Relaxed structures from a DFT study of these cases:
- an O vacancy near the interface of amorphous HfO2 on amorphous InGaZn4O7
- an O vacancy with added 2 F near the interface of amorphous HfO2 on amorphous InGaZn4O7

They can include metastable forms and reference structures, such as a clean host or a free molecule. Learned potentials proposed many of the starting structures, and made any amorphous part.

A periodic cell (F2Ga11Hf40In11O156Zn44), relaxed in r2SCAN:
264
Lattice="11 0 0 0 11 0 0 0 26.5684" pbc="T T T"
O 4.363 8.606 0.177
O 10.951 7.114 0.55
O 2.941 6.472 0.672
In 1.471 2.504 0.846
O 6.759 8.949 0.929
O 9.711 9.485 0.874
Zn 0.152 10.773 1.045
Zn 7.342 7.093 1.104
O 6.17 5.539 1.313
Zn 5.905 1.77 1.431
O 1.283 4.467 1.473
Zn 2.847 8.347 1.495
O 1.842 9.941 1.517
O 5.15 10.963 1.538
In 7.985 10.49 1.594
O 10.856 1.565 2.015
Zn 4.428 6.01 1.981
Zn 3.309 0.037 2.173
Zn 10.173 7.926 2.177
O 7.802 1.426 2.309
O 2.629 1.848 2.468
Zn 5.527 9.122 2.523
O 5.395 3.226 2.567
O 8.89 4.116 2.664
Zn 6.915 4.352 2.693
Ga 9.297 2.353 2.765
O 8.428 7.25 2.771
O 4.236 7.781 2.908
Zn 1.484 5.169 3.216
O 3.463 5.395 3.61
O 7.037 9.948 3.584
Zn 0.985 1.83 3.702
In 3.744 3.193 3.74
O 0.121 6.504 3.652
O 10.254 9.165 3.909
O 3.983 10.577 4.025
In 9.041 5.704 4.102
Zn 5.781 0.202 4.417
O 1.722 3.507 4.432
Zn 8.209 8.688 4.439
O 9.957 1.875 4.504
O 7.083 4.883 4.617
Ga 3.603 7.018 4.638
O 2.192 8.358 4.572
Zn 10.146 10.938 4.703
Ga 0.41 7.955 4.768
O 5.054 2.045 5.028
O 1.261 0.288 5.068
Ga 2.736 10.029 5.186
Zn 6.388 3.352 5.475
O 8.271 7.205 5.655
O 10.034 4.951 5.841
O 5.035 7.368 5.762
Zn 1.032 4.683 5.888
Zn 9.558 3.055 6.097
Zn 6.523 6.134 6.095
O 8.885 10.405 6.083
O 2.371 6.093 6.185
O 5.987 10.811 6.426
Ga 1.196 1.35 6.614
O 0.105 7.964 6.582
O 7.765 2.416 6.727
Zn 4.691 1.329 6.777
Ga 7.676 0.501 6.926
O 0.462 2.99 6.907
O 5.336 4.464 6.87
Zn 5.297 8.945 6.871
O 3.262 9.478 6.911
O 2.868 1.117 7.346
In 9.454 6.58 7.292
Zn 10.17 9.587 7.344
Zn 3.711 5.328 7.405
Zn 1.999 7.696 7.539
O 0.145 0.279 7.693
O 7.583 5.587 7.952
In 6.558 3.69 8.442
O 5.218 2.025 8.537
Ga 2.672 10.503 8.49
O 10.741 5.61 8.636
O 6.195 8.375 8.572
O 7.711 0.261 8.735
Zn 0.663 3.9 8.69
O 3.495 6.884 8.706
O 9.372 8.403 8.725
O 2.613 4.171 8.883
O 1.524 9.097 8.923
Zn 3.339 2.402 9.236
Ga 0.264 0.98 9.411
Zn 5.797 0.49 9.545
In 6.743 6.52 9.641
O 4.198 10.287 9.642
Zn 4.483 8.339 9.674
O 2.074 0.876 9.79
O 10.648 2.639 9.761
In 7.743 9.362 9.879
O 5.391 4.939 10.081
In 10.912 8.973 10.258
O 10.131 10.933 10.339
Zn 8.252 1.373 10.424
O 7.362 3.143 10.382
In 3.354 5.567 10.371
Ga 10.321 5.96 10.361
O 8.507 6.107 10.79
O 0.63 7.132 10.986
O 4.032 2.237 11.123
O 6.917 10.979 11.078
O 6.504 7.972 11.177
O 3.862 7.439 11.436
Zn 5.617 3.39 11.461
Zn 8.511 4.283 11.549
O 9.107 8.917 11.509
In 3.446 0.139 11.564
O 10.608 4.627 11.619
Zn 10.677 2.673 11.731
Zn 2.21 8.27 11.95
O 1.655 10.076 11.969
O 2.613 4.826 12.184
Zn 9.513 10.731 12.233
O 9.043 1.633 12.26
Zn 8.172 7.442 12.431
Zn 2.698 2.79 12.473
Zn 0.892 5.756 12.62
Ga 5.204 7.998 12.686
O 4.791 9.822 12.652
O 0.931 2.034 13.015
Zn 6.518 10.72 12.963
O 5.247 4.01 13.318
O 8.347 4.064 13.415
O 3.642 0.996 13.55
O 1.563 7.402 13.535
O 6.454 1.561 13.615
O 6.481 6.918 13.599
Zn 1.125 0.018 13.734
O 9.534 6.807 13.714
O 10.317 10.057 13.828
Ga 8.141 2.292 13.909
Zn 3.631 4.983 13.952
Zn 6.768 4.967 14.047
Zn 10.816 8.219 14.024
O 7.311 9.488 14.297
F 0.399 4.872 14.399
O 2.857 3.203 14.475
O 4.396 8.152 14.614
Zn 4.079 10.265 14.595
Hf 4.851 2.235 14.72
O 9.245 1.301 15.032
Hf 0.981 2.84 15.013
O 2.139 9.838 15.019
Hf 2.477 7.751 15.346
Hf 8.886 10.202 15.379
Hf 9.665 5.83 15.454
O 2.981 5.826 15.562
Hf 6.664 7.688 15.593
O 0.976 1.037 15.658
F 9.949 3.663 15.731
O 7.599 5.707 15.719
O 7.298 3.074 15.787
O 0.327 7.273 15.853
O 4.874 0.654 16.014
O 4.764 3.814 16.077
O 8.625 8.112 16.122
O 10.557 9.733 16.445
O 7.744 0.24 16.695
O 1.553 3.526 16.844
O 5.435 6.527 16.896
O 5.907 9.044 16.942
Hf 8.73 2.105 16.973
Hf 1.412 10.47 16.962
Hf 6.464 4.449 17.235
Hf 3.23 4.662 17.239
O 2.744 8.694 17.189
O 9.822 6.018 17.484
Hf 10.358 7.997 17.619
Hf 5.929 10.995 17.666
O 2.007 0.934 18.137
O 10.148 0.935 18.108
Hf 4.496 7.885 18.108
O 9.985 3.411 18.221
O 7.287 2.725 18.275
Hf 0.777 2.412 18.548
O 4.814 4.185 18.496
O 3.071 6.286 18.463
O 7.444 5.524 18.639
O 0.408 9.552 18.67
O 8.844 8.663 18.876
O 4.64 9.868 18.869
O 7.388 0.092 19.146
O 5.109 1.472 19.215
O 2.238 3.874 19.228
Hf 9.235 5.013 19.254
O 0.493 7.1 19.339
Hf 9.379 10.643 19.51
O 5.634 7.505 19.801
Hf 4.138 3.227 20.112
Hf 1.793 5.726 20.178
Hf 7.128 1.922 20.275
Hf 7.645 7.876 20.331
Hf 1.077 8.829 20.438
O 0.549 2.049 20.534
Hf 4.332 10.96 20.509
O 8.444 3.647 20.565
O 2.378 10.378 20.553
O 10.828 4.774 20.713
O 8.958 1.161 20.753
O 2.696 7.591 20.842
O 8.877 6.47 20.867
O 5.84 3.352 21.13
O 10.829 10.375 21.063
O 3.309 1.665 21.171
O 3.557 4.996 21.216
O 8.35 9.546 21.295
O 6.093 0.536 21.479
Hf 9.913 2.741 21.623
Hf 4.684 7.362 21.668
Hf 1.55 0.766 21.836
O 4.674 9.441 21.867
O 10.92 7.96 22.059
O 6.676 8.026 22.196
O 1.368 5.877 22.341
Hf 10.155 5.93 22.451
O 5.771 5.867 22.624
O 7.863 2.473 22.748
Hf 6.503 10.082 22.786
O 1.729 3.212 22.946
Hf 6.553 4.04 22.946
Hf 9.866 9.862 22.866
O 10.794 1.17 22.956
O 1.564 9.71 22.966
O 10.29 3.957 23.219
Hf 2.948 4.644 23.168
O 8.27 5.489 23.409
O 3.599 7.242 23.381
Hf 1.564 7.683 23.414
O 4.63 3.467 23.638
O 8.253 10.864 23.588
O 2.357 0.964 23.769
O 8.835 8.237 23.773
Hf 7.084 7.068 24.092
O 5.704 0.557 24.249
Hf 0.519 2.473 24.499
O 10.974 6.73 24.47
O 6.004 8.865 24.543
Hf 7.759 1.503 24.695
O 10.75 9.693 24.761
Hf 4.051 1.867 24.86
Zn 9.13 4.152 24.912
O 2.465 5.659 24.874
O 7.186 3.591 24.978
Hf 1.814 10.418 24.982
O 9.539 2.088 25.15
O 2.154 8.409 25.236
O 5.589 6.104 25.258
Hf 3.907 7.159 25.489
O 2.391 2.906 25.573
Hf 9.85 8.082 25.636
O 10.979 4.107 25.742
O 3.634 0.015 25.773
O 8.184 6.984 25.903
O 0.818 0.876 26.05
Hf 5.527 10.167 26.104
O 7.257 0.372 26.342
Zn 5.903 4.39 26.267
O 5.117 2.578 26.369
Hf 1.091 5.642 26.41

A periodic cell (F2Ga11Hf40In11O156Zn44), relaxed in HSE06:
264
Lattice="11 0 0 0 11 0 0 0 26.5684" pbc="T T T"
O 4.371 8.597 0.123
O 10.945 7.11 0.547
O 2.932 6.472 0.641
In 1.499 2.507 0.826
O 6.754 8.951 0.92
O 9.707 9.492 0.888
Zn 0.155 10.783 1.046
Zn 7.331 7.09 1.102
O 6.157 5.535 1.319
Zn 5.907 1.764 1.408
O 1.303 4.462 1.446
Zn 2.846 8.36 1.433
O 1.839 9.948 1.527
O 5.149 10.957 1.523
In 7.972 10.488 1.572
O 10.883 1.582 2.004
Zn 4.413 6.034 1.959
Zn 3.311 0.05 2.165
Zn 10.172 7.921 2.176
O 7.831 1.409 2.291
O 2.64 1.864 2.452
Zn 5.52 9.139 2.506
O 5.43 3.191 2.597
Ga 9.314 2.346 2.742
O 8.902 4.106 2.662
Zn 6.923 4.353 2.688
O 8.435 7.225 2.772
O 4.214 7.801 2.875
Zn 1.49 5.162 3.188
O 3.469 5.402 3.595
O 7.04 9.939 3.575
Zn 0.997 1.839 3.699
In 3.754 3.198 3.718
O 0.127 6.491 3.656
O 10.256 9.153 3.922
O 3.981 10.579 4.022
In 9.058 5.68 4.096
Zn 5.778 0.204 4.411
O 1.743 3.515 4.415
Zn 8.209 8.642 4.39
O 9.968 1.869 4.483
O 7.109 4.866 4.611
Ga 3.609 7.029 4.601
O 2.188 8.348 4.587
Zn 10.14 10.934 4.705
Ga 0.407 7.938 4.77
O 5.027 2.068 5.04
O 1.276 0.298 5.08
Ga 2.732 10.023 5.172
Zn 6.383 3.354 5.481
O 8.285 7.18 5.648
O 5.043 7.377 5.703
O 10.053 4.939 5.833
Zn 1.055 4.667 5.881
Zn 9.575 3.041 6.078
Zn 6.529 6.14 6.052
O 8.907 10.434 6.109
O 2.384 6.081 6.205
O 5.999 10.833 6.406
Ga 1.208 1.328 6.638
O 0.098 7.935 6.579
O 7.777 2.415 6.734
Zn 4.69 1.321 6.778
Zn 5.314 8.947 6.826
Ga 7.676 0.504 6.935
O 0.475 2.969 6.904
O 5.382 4.502 6.88
O 3.262 9.486 6.897
In 9.47 6.551 7.277
Zn 10.166 9.559 7.338
O 2.874 1.117 7.39
Zn 3.736 5.332 7.417
Zn 2.033 7.686 7.531
O 0.177 0.241 7.713
O 7.65 5.536 7.982
In 6.596 3.682 8.428
O 6.288 8.35 8.425
O 5.254 2.039 8.522
Ga 2.678 10.462 8.494
O 7.709 0.253 8.742
Zn 0.664 3.881 8.689
O 10.703 5.573 8.668
O 3.546 6.896 8.726
O 9.376 8.378 8.731
O 2.62 4.168 8.887
O 1.518 9.063 8.922
Zn 3.34 2.383 9.205
Ga 0.278 0.912 9.433
Zn 5.777 0.511 9.576
In 6.756 6.513 9.584
O 4.208 10.269 9.63
Zn 4.586 8.334 9.683
O 2.079 0.82 9.814
O 10.694 2.582 9.768
In 7.711 9.352 9.838
O 5.399 4.94 10.04
In 10.893 8.918 10.236
Zn 8.28 1.354 10.4
O 7.384 3.135 10.404
In 3.367 5.574 10.363
Ga 10.255 5.934 10.374
O 10.137 10.87 10.362
O 8.447 6.114 10.849
O 6.263 8.048 10.934
O 0.524 7.109 11.046
O 6.933 0.002 11.085
O 4.052 2.182 11.071
Zn 5.589 3.385 11.377
In 3.381 0.089 11.546
O 3.775 7.371 11.527
O 9.016 8.864 11.489
Zn 8.481 4.275 11.599
O 10.502 4.587 11.631
Zn 10.767 2.651 11.718
O 1.607 10.015 11.972
O 2.528 4.777 12.107
Zn 2.124 8.195 12.051
O 9.111 1.589 12.23
Zn 9.524 10.619 12.254
Zn 2.739 2.759 12.425
Zn 8.314 7.389 12.526
Ga 5.201 8.026 12.589
O 4.757 9.832 12.611
Zn 0.803 5.7 12.673
Zn 6.444 10.787 12.943
O 0.994 1.996 13.004
O 5.211 4.04 13.21
O 6.555 7.021 13.411
O 3.681 0.999 13.49
O 8.294 4.056 13.532
O 1.527 7.284 13.63
O 6.494 1.635 13.708
Zn 1.067 10.892 13.738
Ga 8.233 2.209 13.772
Zn 3.56 5.02 13.813
O 9.535 6.628 13.892
O 10.24 9.931 13.898
Zn 6.585 5.095 13.96
Zn 10.769 8.062 14.299
O 7.203 9.584 14.307
O 2.97 3.223 14.431
F 0.354 4.671 14.364
O 4.534 8.161 14.601
Zn 4.096 10.296 14.589
Hf 4.815 2.249 14.704
O 2.222 9.773 14.94
Hf 1.136 2.714 15.026
O 9.143 1.33 15.063
Hf 9.264 5.19 15.321
Hf 2.59 7.735 15.367
Hf 8.788 10.27 15.43
O 3.077 5.78 15.513
Hf 6.559 7.85 15.523
O 0.998 0.891 15.583
O 7.33 5.909 15.599
F 10.313 3.304 15.847
O 4.828 0.694 16.009
O 5.038 3.789 16.078
O 0.661 7.786 16.084
O 7.984 3.73 16.157
O 8.477 8.308 16.178
O 10.351 9.903 16.627
O 7.632 0.392 16.707
O 1.829 3.335 16.841
Hf 1.368 10.267 16.895
O 5.402 6.563 16.992
O 5.862 9.101 16.987
Hf 8.78 2.122 17.128
O 9.786 5.936 17.07
O 2.94 8.746 17.14
Hf 3.365 4.659 17.203
Hf 6.581 4.715 17.378
Hf 10.187 7.933 17.48
Hf 5.863 0.059 17.695
O 1.923 0.717 18.093
Hf 4.492 7.924 18.167
O 10.123 0.984 18.253
O 7.3 2.799 18.333
O 10.176 3.478 18.288
O 3.001 6.258 18.417
O 4.89 4.266 18.532
Hf 0.868 2.314 18.551
O 0.549 9.209 18.593
O 7.663 5.826 18.737
O 8.858 8.64 18.955
O 4.685 9.885 18.958
O 7.367 0.172 19.152
O 5.078 1.503 19.221
O 2.288 3.825 19.229
Hf 9.52 5.122 19.249
O 0.173 6.664 19.224
Hf 9.267 10.63 19.569
O 5.617 7.442 19.841
Hf 4.162 3.242 20.116
Hf 1.777 5.672 20.132
Hf 7.164 1.996 20.316
Hf 7.656 7.713 20.299
Hf 1.09 8.858 20.435
O 0.586 2.015 20.531
O 8.547 3.694 20.504
O 2.383 10.367 20.617
Hf 4.353 10.986 20.564
O 2.655 7.552 20.745
O 8.947 1.166 20.819
O 10.88 4.67 20.825
O 8.926 6.418 20.983
O 10.814 10.356 21.017
O 5.861 3.402 21.139
O 3.318 1.687 21.177
O 3.519 4.959 21.239
O 8.312 9.527 21.304
O 6.109 0.549 21.487
Hf 9.954 2.768 21.593
Hf 4.684 7.361 21.686
Hf 1.559 0.789 21.869
O 4.704 9.431 21.873
O 10.942 7.944 22.041
O 6.691 7.978 22.17
O 1.369 5.875 22.357
Hf 10.164 5.894 22.514
O 7.827 2.505 22.725
O 5.742 5.876 22.652
Hf 6.577 10.033 22.716
O 1.663 3.138 22.915
Hf 9.891 9.846 22.855
O 10.804 1.134 22.973
Hf 6.521 4.052 22.989
O 1.506 9.709 22.98
Hf 2.873 4.58 23.16
O 10.259 3.924 23.255
O 3.573 7.308 23.377
Hf 1.541 7.675 23.427
O 8.247 5.465 23.478
O 4.588 3.463 23.638
O 8.272 10.853 23.579
O 2.417 0.924 23.763
O 8.853 8.226 23.769
Hf 7.092 7.074 24.1
O 5.707 0.587 24.263
Hf 0.46 2.464 24.516
O 10.963 6.721 24.483
O 6.058 8.893 24.505
Hf 7.736 1.482 24.657
O 2.445 5.663 24.843
O 10.739 9.692 24.773
Hf 4.052 1.85 24.86
Zn 9.086 4.129 24.941
O 7.139 3.55 24.994
Hf 1.812 10.415 24.978
O 9.505 2.083 25.167
O 2.127 8.407 25.248
O 5.585 6.115 25.261
O 2.353 2.913 25.528
Hf 3.89 7.147 25.462
Hf 9.845 8.092 25.644
O 3.633 0.008 25.783
O 10.947 4.11 25.756
O 8.18 7.006 25.91
O 0.819 0.877 26.042
Hf 5.535 10.167 26.075
O 7.247 0.38 26.335
Zn 5.866 4.388 26.271
O 5.044 2.601 26.401
Hf 1.077 5.638 26.389
